Relaxed structures: P21/c MoO2(010) on R-3m B6O(0001)

1 cell of MoO2(010) on 1 of B6O(0001), with [001] along [11-20]; the film is strained by −2.6% and −4.7% in the plane and +4.4% along its normal. The learned potential PET-MAD placed the film on the substrate, for up to three pairs of terminations. DFT then relaxed up to 6 Å on each side of the interface, with the rest of the substrate held and the rest of the film rigid, and the same atoms of each slab alone.

The strained slab of P21/c MoO2(010) alone (10 Mo and 20 O atoms), relaxed in r2SCAN+rVV10:
30
Lattice="5.3727 0 0 -2.6864 4.6529 0 0 0 25.92" pbc="T T F"
O -0.439 1.596 6.716
O 0.947 3.946 6.704
Mo 0.643 2.549 7.985
Mo 4.59 0.257 8.056
O 1.038 0.717 8.634
O 2.414 3.114 8.693
O -0.331 3.11 9.443
O 3.549 0.858 9.495
Mo 1.82 0.134 10.431
Mo 3.371 2.675 10.475
O 1.682 1.971 11.33
O 2.87 4.317 11.433
O 0.199 4.314 11.934
O -1.002 1.984 12.01
Mo 0.69 2.671 12.93
Mo 4.478 0.182 12.99
O 0.767 0.892 13.952
O 2.239 3.206 14.033
O -0.427 3.208 14.457
O 3.467 0.886 14.571
Mo 1.792 0.186 15.441
Mo 3.349 2.693 15.5
O 1.686 1.986 16.514
O -2.48 4.324 16.569
O 0.141 4.346 17.119
O -1.086 2.021 17.17
Mo 0.647 2.618 17.933
Mo 4.529 0.198 17.997
O 0.326 1.178 19.152
O 1.394 3.626 19.373
